Relaxed surfaces of Ni5Ir4 (I4/mmm)

Miller indices refer to the conventional cell with roughly a = 7.9 Å, c = 3.7 Å. A slab's termination, or an adsorbate's site, needn't be the most stable one. Unless it was free, the lattice is the bulk crystal's, which may come from another functional.

A (301) slab (16 Ir and 20 Ni atoms, net moment 11.4 μB), relaxed in RPBE:
36
Lattice="7.8766 0 0 3.9009 6.8428 0 0 0 20.776" pbc="T T F"
Ni 2.621 1.523 7.122
Ir 7.842 1.485 7.224
Ir 5.253 1.555 7.225
Ir 3.952 3.794 7.225
Ni 6.535 3.797 7.231
Ni 9.164 3.759 7.209
Ir 5.174 6.077 7.224
Ni 7.804 6.1 7.209
Ni 10.437 6.064 7.201
Ir 2.627 0.004 9.298
Ir 1.305 2.28 9.298
Ni 3.912 2.273 9.328
Ni 6.542 2.296 9.346
Ni 5.234 4.546 9.346
Ni 7.845 4.558 9.324
Ir 10.468 4.572 9.312
Ir 9.156 6.83 9.312
Ni 11.773 6.84 9.358
Ni 3.942 0.786 11.43
Ni 2.635 3.036 11.43
Ni 5.264 3.059 11.448
Ni 9.181 5.334 11.418
Ni 1.331 0.774 11.452
Ir 6.585 0.76 11.464
Ir 7.872 3.052 11.478
Ir 3.922 5.345 11.464
Ir 6.55 5.328 11.478
Ni 2.642 1.535 13.545
Ir 5.225 1.538 13.551
Ni 7.889 1.573 13.567
Ir 3.924 3.777 13.551
Ir 9.211 3.847 13.552
Ni 5.274 6.075 13.567
Ir 7.903 6.097 13.552
Ni 10.518 6.111 13.575
Ni 6.556 3.809 13.654

A (301) slab with O added as an adsorbate (16 Ir, 20 Ni and 1 O atoms, net moment 9.6 μB), relaxed in RPBE with the first 18 atoms held:
37
Lattice="7.8766 0 0 3.9009 6.8428 0 0 0 20.776" pbc="T T F"
Ni 2.621 1.523 5.872
Ir 7.842 1.485 5.974
Ir 5.253 1.555 5.975
Ir 3.952 3.794 5.975
Ni 6.535 3.797 5.981
Ni 9.164 3.759 5.959
Ir 5.174 6.077 5.974
Ni 7.804 6.1 5.959
Ni 10.437 6.064 5.951
Ir 2.627 0.004 8.048
Ir 1.305 2.28 8.048
Ni 3.912 2.273 8.078
Ni 6.542 2.296 8.096
Ni 5.234 4.546 8.096
Ni 7.845 4.558 8.074
Ir 10.468 4.572 8.062
Ir 9.156 6.83 8.062
Ni 11.773 6.84 8.108
Ni 1.323 0.769 10.185
Ni 3.944 0.777 10.172
Ir 6.583 0.751 10.207
Ni 2.628 3.042 10.172
Ir 7.87 3.045 10.248
Ni 5.272 3.063 10.189
Ir 3.913 5.346 10.207
Ir 6.543 5.329 10.248
Ni 9.189 5.339 10.187
Ni 2.661 1.546 12.271
Ir 5.197 1.545 12.279
Ir 3.915 3.75 12.279
Ir 9.214 3.863 12.306
Ir 7.919 6.091 12.306
Ni 7.902 1.586 12.383
Ni 6.552 3.807 12.384
Ni 5.291 6.079 12.383
Ni 10.51 6.106 12.519
O 0.138 0.08 13.429

A (301) slab with O added as an adsorbate (16 Ir, 20 Ni and 1 O atoms, net moment 11.7 μB), relaxed in RPBE with the first 18 atoms held:
37
Lattice="7.8766 0 0 3.9009 6.8428 0 0 0 20.776" pbc="T T F"
Ni 2.621 1.523 5.872
Ir 7.842 1.485 5.974
Ir 5.253 1.555 5.975
Ir 3.952 3.794 5.975
Ni 6.535 3.797 5.981
Ni 9.164 3.759 5.959
Ir 5.174 6.077 5.974
Ni 7.804 6.1 5.959
Ni 10.437 6.064 5.951
Ir 2.627 0.004 8.048
Ir 1.305 2.28 8.048
Ni 3.912 2.273 8.078
Ni 6.542 2.296 8.096
Ni 5.234 4.546 8.096
Ni 7.845 4.558 8.074
Ir 10.468 4.572 8.062
Ir 9.156 6.83 8.062
Ni 11.773 6.84 8.108
Ni 9.189 5.338 10.15
Ni 1.34 0.778 10.177
Ni 3.961 0.79 10.185
Ir 6.583 0.778 10.227
Ni 2.648 3.049 10.185
Ni 5.264 3.058 10.179
Ir 7.872 3.056 10.234
Ir 3.937 5.333 10.227
Ir 6.554 5.325 10.234
Ni 2.611 1.516 12.249
Ni 7.949 1.555 12.299
Ir 9.222 3.864 12.29
Ni 5.289 6.135 12.299
Ir 7.925 6.098 12.289
Ni 10.52 6.112 12.32
Ir 5.235 1.484 12.378
Ir 3.881 3.812 12.378
Ni 6.604 3.837 12.504
O 5.253 3.052 13.621

A (301) slab with O added as an adsorbate (16 Ir, 20 Ni and 1 O atoms, net moment 9.1 μB), relaxed in RPBE with the first 18 atoms held:
37
Lattice="7.8766 0 0 3.9009 6.8428 0 0 0 20.776" pbc="T T F"
Ni 2.621 1.523 5.872
Ir 7.842 1.485 5.974
Ir 5.253 1.555 5.975
Ir 3.952 3.794 5.975
Ni 6.535 3.797 5.981
Ni 9.164 3.759 5.959
Ir 5.174 6.077 5.974
Ni 7.804 6.1 5.959
Ni 10.437 6.064 5.951
Ir 2.627 0.004 8.048
Ir 1.305 2.28 8.048
Ni 3.912 2.273 8.078
Ni 6.542 2.296 8.096
Ni 5.234 4.546 8.096
Ni 7.845 4.558 8.074
Ir 10.468 4.572 8.062
Ir 9.156 6.83 8.062
Ni 11.773 6.84 8.108
Ni 9.182 5.335 10.149
Ni 1.335 0.776 10.176
Ni 3.939 0.786 10.187
Ir 6.589 0.762 10.213
Ni 2.634 3.033 10.187
Ir 7.869 3.05 10.238
Ni 5.269 3.061 10.185
Ir 3.925 5.347 10.213
Ir 6.546 5.326 10.238
Ir 5.219 1.555 12.292
Ir 3.935 3.764 12.292
Ir 9.227 3.891 12.292
Ir 7.95 6.089 12.292
Ni 10.513 6.108 12.303
Ni 7.916 1.607 12.392
Ni 6.562 3.812 12.382
Ni 5.317 6.081 12.392
Ni 2.648 1.538 12.541
O 1.257 0.731 13.459

A (301) slab (20 Ir and 25 Ni atoms, net moment 23.8 μB), relaxed in r2SCAN:
45
Lattice="7.7676 0 0 3.8457 6.7488 0 0 0 22.821" pbc="T T F"
Ni 2.6 1.511 7.143
Ir 5.182 1.54 7.234
Ir 7.737 1.473 7.224
Ir 3.903 3.74 7.234
Ni 9.023 3.728 7.207
Ni 6.472 3.761 7.238
Ir 5.11 5.993 7.224
Ni 7.707 5.994 7.207
Ni 10.282 5.975 7.202
Ni 0.003 0.002 9.324
Ir 2.598 0.016 9.262
Ir 1.3 2.249 9.262
Ni 3.874 2.251 9.332
Ni 6.444 2.278 9.307
Ni 5.169 4.471 9.307
Ni 7.735 4.495 9.276
Ir 10.323 4.512 9.295
Ir 9.031 6.735 9.295
Ni 1.319 0.767 11.417
Ni 3.887 0.776 11.41
Ir 6.482 0.757 11.424
Ni 2.599 2.993 11.41
Ni 5.166 3.002 11.404
Ir 7.771 3.012 11.396
Ir 3.867 5.257 11.424
Ir 6.465 5.26 11.396
Ni 9.05 5.259 11.41
Ni 2.612 1.518 13.489
Ni 7.81 1.491 13.514
Ni 6.483 3.767 13.497
Ir 9.068 3.783 13.526
Ni 5.162 6.047 13.514
Ir 7.776 6.006 13.526
Ni 10.364 6.023 13.545
Ir 5.185 1.52 13.559
Ir 3.888 3.753 13.559
Ni 0.014 0.008 15.583
Ir 2.582 0.029 15.587
Ni 5.23 0.041 15.614
Ir 1.303 2.229 15.587
Ir 6.517 2.296 15.597
Ni 2.625 4.524 15.614
Ir 5.222 4.525 15.597
Ni 7.817 4.543 15.619
Ni 3.886 2.258 15.678

A (101) slab (32 Ir and 40 Ni atoms, net moment 34.5 μB), relaxed in r2SCAN:
72
Lattice="7.8056 0 0 0 8.6141 0 0 0 27.5267" pbc="T T F"
Ni 0 0.063 7.27
Ni 2.665 0.08 7.382
Ni 5.141 0.08 7.382
Ir 1.291 1.947 8.338
Ir 6.515 1.947 8.338
Ni 3.903 1.942 8.355
Ni 0 6.216 8.439
Ir 2.638 6.237 8.35
Ir 5.168 6.237 8.35
Ir 2.604 3.9 9.247
Ir 5.202 3.9 9.247
Ni 0 3.929 9.325
Ir 1.302 8.164 9.345
Ir 6.504 8.164 9.345
Ni 3.903 8.207 9.433
Ni 0 1.531 10.472
Ni 2.634 1.535 10.493
Ni 5.171 1.535 10.493
Ni 1.28 5.84 10.494
Ni 3.903 5.841 10.48
Ni 6.526 5.84 10.494
Ir 1.309 3.493 11.524
Ni 3.903 3.486 11.527
Ir 6.496 3.493 11.524
Ni 0 7.78 11.604
Ir 2.6 7.798 11.601
Ir 5.206 7.798 11.601
Ir 1.292 1.136 12.651
Ni 3.903 1.139 12.655
Ir 6.514 1.136 12.651
Ir 2.608 5.438 12.654
Ir 5.198 5.438 12.654
Ni 0 5.451 12.657
Ni 0 3.105 13.717
Ni 2.621 3.081 13.729
Ni 5.185 3.081 13.729
Ni 1.282 7.391 13.798
Ni 3.903 7.368 13.81
Ni 6.524 7.391 13.798
Ni 0 0.719 14.872
Ir 2.611 0.722 14.876
Ir 5.194 0.722 14.876
Ir 1.295 5.034 14.873
Ni 3.903 5.021 14.869
Ir 6.51 5.034 14.873
Ir 1.303 2.674 15.926
Ni 3.903 2.692 15.923
Ir 6.502 2.674 15.926
Ni 0 6.986 15.999
Ir 2.593 6.979 16.003
Ir 5.212 6.979 16.003
Ni 1.269 0.323 17.034
Ni 6.537 0.323 17.034
Ni 0 4.631 17.047
Ni 2.623 4.632 17.033
Ni 5.182 4.632 17.033
Ni 3.903 0.327 17.055
Ni 0 2.265 18.094
Ir 2.601 2.308 18.181
Ir 5.205 2.308 18.181
Ni 3.903 6.543 18.201
Ir 1.299 6.572 18.28
Ir 6.507 6.572 18.28
Ni 3.903 4.256 19.088
Ir 1.265 4.236 19.177
Ir 6.54 4.236 19.177
Ni 0 8.53 19.172
Ir 2.612 8.525 19.189
Ir 5.194 8.525 19.189
Ni 1.238 1.778 20.145
Ni 6.568 1.778 20.145
Ni 3.903 1.795 20.256

A (110) slab (8 Ir and 10 Ni atoms, net moment 8.3 μB), relaxed in r2SCAN:
18
Lattice="3.6437 0 0 1.8218 5.5194 0 0 0 23.5461" pbc="T T F"
Ir 1.822 0 7.238
Ni 3.644 1.795 7.259
Ni 1.822 3.725 7.259
Ni 0 0 9.012
Ir 1.822 1.837 8.994
Ir 3.644 3.682 8.994
Ir 1.822 0 10.854
Ni 3.644 1.857 10.863
Ni 1.822 3.663 10.863
Ir 0 0 12.692
Ni 1.822 1.857 12.683
Ni 3.644 3.663 12.683
Ni 1.822 0 14.534
Ir 3.644 1.837 14.552
Ir 1.822 3.682 14.552
Ir 0 0 16.308
Ni 1.822 1.795 16.287
Ni 3.644 3.725 16.287

A (411) slab (28 Ir and 35 Ni atoms, net moment 33.1 μB), relaxed in r2SCAN:
63
Lattice="7.7676 0 0 1.358 8.5064 0 0 0 25.5525" pbc="T T F"
Ni 1.277 1.967 7.268
Ni 3.91 2.112 7.324
Ir 6.49 2.053 7.271
Ni 1.375 8.421 7.731
Ir 3.983 8.44 7.831
Ir 6.526 8.485 7.804
Ni 7.815 6.326 8.337
Ir 2.702 6.335 8.36
Ni 5.273 6.31 8.375
Ni 1.327 4.168 8.829
Ir 3.91 4.175 8.806
Ni 6.5 4.158 8.805
Ir 2.612 2.006 9.42
Ni 5.218 1.977 9.422
Ir 7.802 1.974 9.405
Ni 2.674 8.296 10.047
Ni 5.236 8.261 10.024
Ir 7.869 8.278 9.988
Ir 1.357 6.096 10.547
Ni 6.54 6.107 10.523
Ni 3.964 6.144 10.559
Ir 5.226 3.933 11.047
Ni 2.648 3.945 11.084
Ir 7.822 3.936 11.077
Ir 3.922 1.77 11.644
Ni 1.322 1.747 11.661
Ni 6.516 1.76 11.672
Ni 1.393 8.1 12.236
Ni 3.96 8.089 12.234
Ir 6.563 8.094 12.228
Ir 2.66 5.907 12.789
Ir 5.26 5.914 12.764
Ni 7.844 5.91 12.776
Ir 1.357 3.726 13.325
Ni 3.96 3.731 13.319
Ni 6.527 3.721 13.317
Ir 2.64 1.544 13.909
Ni 5.239 1.567 13.891
Ni 7.813 1.554 13.881
Ir 2.694 7.888 14.506
Ni 5.271 7.875 14.469
Ir 7.866 7.884 14.476
Ni 1.38 5.714 15.029
Ni 3.956 5.677 14.993
Ir 6.563 5.724 15.006
Ni 5.246 3.524 15.505
Ni 2.684 3.559 15.528
Ir 7.819 3.543 15.565
Ni 1.344 1.337 16.13
Ir 3.95 1.308 16.132
Ir 6.527 1.34 16.148
Ir 4.01 7.645 16.747
Ni 1.419 7.662 16.747
Ni 6.593 7.652 16.724
Ni 2.647 5.51 17.178
Ir 5.218 5.485 17.192
Ni 7.872 5.494 17.216
Ir 1.394 3.336 17.748
Ir 3.937 3.38 17.721
Ni 6.545 3.4 17.822
Ni 2.652 1.202 18.228
Ni 5.285 1.347 18.284
Ir 7.839 1.261 18.282

A (100) slab (24 Ir and 30 Ni atoms, net moment 28.1 μB), relaxed in r2SCAN:
54
Lattice="7.2874 0 0 0 7.8056 0 0 0 26.0284" pbc="T T F"
Ni 7.283 0 7.296
Ni 7.285 2.606 7.338
Ni 7.285 5.2 7.338
Ir 1.795 1.267 8.51
Ir 5.49 1.268 8.524
Ni 1.797 3.903 8.492
Ni 5.488 3.903 8.485
Ir 1.795 6.538 8.51
Ir 5.49 6.538 8.524
Ni 3.643 0 9.749
Ir 3.644 2.606 9.668
Ir 3.644 5.2 9.668
Ni 0.007 0 9.84
Ir 7.285 2.609 9.809
Ir 7.285 5.196 9.809
Ni 1.838 1.284 11.077
Ni 5.455 1.274 11.106
Ni 1.823 3.903 11.084
Ni 5.463 3.903 11.077
Ni 1.838 6.522 11.077
Ni 5.455 6.532 11.106
Ni 3.643 0 12.349
Ir 3.649 2.61 12.327
Ir 3.649 5.196 12.327
Ni 0 0 12.363
Ir 7.282 2.605 12.38
Ir 7.282 5.201 12.38
Ir 1.828 1.298 13.649
Ir 1.828 6.507 13.649
Ir 5.46 1.293 13.702
Ni 1.822 3.903 13.665
Ni 5.466 3.903 13.679
Ir 5.46 6.512 13.702
Ni 7.286 0 14.945
Ni 3.655 2.629 14.922
Ni 3.655 5.177 14.922
Ni 3.646 0 14.952
Ni 7.271 2.619 14.951
Ni 7.271 5.187 14.951
Ir 1.824 1.294 16.219
Ni 1.815 3.903 16.188
Ir 1.824 6.512 16.219
Ni 5.466 3.903 16.279
Ir 5.465 1.297 16.361
Ir 5.465 6.509 16.361
Ni 0.025 0 17.536
Ni 3.621 0 17.544
Ir 0.027 2.636 17.518
Ir 3.62 2.635 17.505
Ir 0.027 5.17 17.518
Ir 3.62 5.171 17.505
Ni 1.824 1.297 18.69
Ni 1.826 3.903 18.733
Ni 1.824 6.508 18.69

A (210) slab (24 Ir and 30 Ni atoms, net moment 26 μB), relaxed in r2SCAN with the first 21 atoms held:
54
Lattice="3.6437 0 0 0 17.4538 0 0 0 25.9902" pbc="T T F"
Ir 1.822 0.579 11.242
Ni 1.822 12.218 11.25
Ir 1.822 6.402 11.257
Ni 0 4.637 11.823
Ir 0 10.48 11.829
Ni 0 16.282 11.849
Ni 1.822 2.918 12.396
Ir 1.822 8.719 12.416
Ni 1.822 14.562 12.422
Ir 0 1.166 13.003
Ni 0 6.982 12.995
Ir 0 12.797 12.988
Ir 1.822 5.244 13.574
Ni 1.822 11.045 13.594
Ni 1.822 16.855 13.568
Ni 0 15.135 14.142
Ir 0 3.483 14.161
Ni 0 9.326 14.167
Ni 1.822 1.745 14.74
Ir 1.822 7.561 14.733
Ir 1.822 13.384 14.748
Ni 0 1.113 7.376
Ir 1.822 16.893 7.846
Ni 1.822 5.219 7.933
Ni 0 15.203 8.414
Ir 0 3.524 8.469
Ir 1.822 1.79 8.863
Ni 1.822 7.562 9.046
Ni 1.822 13.357 9.009
Ni 0 0.002 9.516
Ir 0 5.865 9.468
Ir 0 11.635 9.567
Ni 1.822 4.069 10.129
Ni 1.822 9.904 10.105
Ir 1.822 15.693 10.088
Ni 0 8.181 10.648
Ir 0 13.94 10.634
Ni 0 2.321 10.708
Ni 0 5.778 15.347
Ni 0 11.614 15.278
Ir 0 0.017 15.354
Ni 1.822 4.05 15.882
Ni 1.822 9.876 15.855
Ir 1.822 15.715 15.909
Ir 0 2.322 16.421
Ir 0 8.126 16.492
Ni 0 13.92 16.473
Ni 1.822 6.371 16.891
Ni 1.822 0.601 16.981
Ir 1.822 12.127 17.145
Ir 0 10.42 17.49
Ni 0 16.193 17.573
Ir 1.822 14.495 18.135
Ni 0 12.822 18.616

A (211) slab (20 Ir and 25 Ni atoms, net moment 23.4 μB), relaxed in r2SCAN:
45
Lattice="5.8123 0 0 -1.7132 7.5763 0 0 0 26.0955" pbc="T T F"
Ni 2.37 1.875 7.339
Ir 1.726 4.379 7.318
Ni 1.097 6.893 7.281
Ni -0.546 5.158 7.948
Ir 0.089 2.636 8.04
Ir 0.586 0.167 8.062
Ni 4.078 0.946 8.805
Ni 3.55 3.482 8.806
Ir 2.977 6.008 8.768
Ni 1.779 1.759 9.712
Ir 0.61 6.771 9.682
Ni 1.213 4.247 9.751
Ir 5.212 2.516 10.539
Ir -1.142 5.057 10.515
Ni 4.096 7.564 10.549
Ir 3.492 0.779 11.362
Ni 2.919 3.32 11.364
Ni 2.345 5.832 11.359
Ir 1.168 1.576 12.212
Ni 0.618 4.116 12.202
Ni 0.045 6.621 12.226
Ni 4.67 2.37 13.048
Ir 4.099 4.895 13.05
Ir 3.528 7.422 13.046
Ni 2.91 0.624 13.893
Ir 2.36 3.164 13.883
Ni 1.77 5.695 13.869
Ni 0.609 1.421 14.732
Ir 0.036 3.962 14.734
Ni -0.53 6.485 14.737
Ni 3.531 4.753 15.547
Ir 4.129 2.225 15.557
Ir 2.957 7.26 15.581
Ni 2.316 0.493 16.344
Ni 1.749 2.982 16.384
Ir 1.205 5.546 16.413
Ni -0.022 1.259 17.289
Ni -0.55 3.794 17.29
Ir -1.162 6.309 17.328
Ir 2.942 4.573 18.033
Ir 3.439 2.105 18.056
Ni 2.361 7.159 18.148
Ir 1.802 0.362 18.777
Ni 1.158 2.866 18.757
Ni 0.717 5.424 18.815

A (310) slab (20 Ir and 25 Ni atoms, net moment 21.8 μB), relaxed in r2SCAN with the first 18 atoms held:
45
Lattice="3.6437 0 0 1.8218 12.3417 0 0 0 26.6981" pbc="T T F"
Ir 3.644 4.107 11.296
Ir 1.822 8.224 11.285
Ni 3.644 12.323 11.286
Ni 1.822 2.468 12.115
Ni 3.644 6.576 12.133
Ni 1.822 10.702 12.097
Ir 3.644 0.83 12.934
Ni 1.822 4.955 12.944
Ir 3.644 9.054 12.945
Ir 3.644 3.288 13.753
Ni 1.822 7.387 13.754
Ir 3.644 11.512 13.764
Ni 1.822 1.639 14.601
Ni 3.644 5.766 14.565
Ni 1.822 9.873 14.583
Ni 3.644 0.018 15.412
Ir 1.822 4.117 15.413
Ir 3.644 8.235 15.402
Ni 3.644 8.182 7.381
Ni 1.822 12.332 7.361
Ni 3.644 2.467 8.123
Ir 1.822 6.586 8.08
Ir 3.644 10.731 8.126
Ir 1.822 0.853 8.791
Ni 3.644 4.936 8.841
Ir 1.822 9.065 8.754
Ni 1.822 3.309 9.626
Ni 3.644 7.383 9.652
Ni 1.822 11.515 9.691
Ir 3.644 1.656 10.49
Ir 1.822 5.742 10.472
Ni 3.644 9.868 10.51
Ni 3.644 2.45 16.191
Ir 1.822 6.593 16.231
Ir 3.644 10.699 16.236
Ni 1.822 0.814 17.007
Ni 3.644 4.923 17.048
Ni 1.822 9.028 17.077
Ni 3.644 7.381 17.854
Ir 1.822 11.517 17.89
Ir 1.822 3.24 17.967
Ir 3.644 1.592 18.548
Ni 3.644 9.84 18.531
Ir 1.822 5.73 18.613
Ni 3.644 4.134 19.322
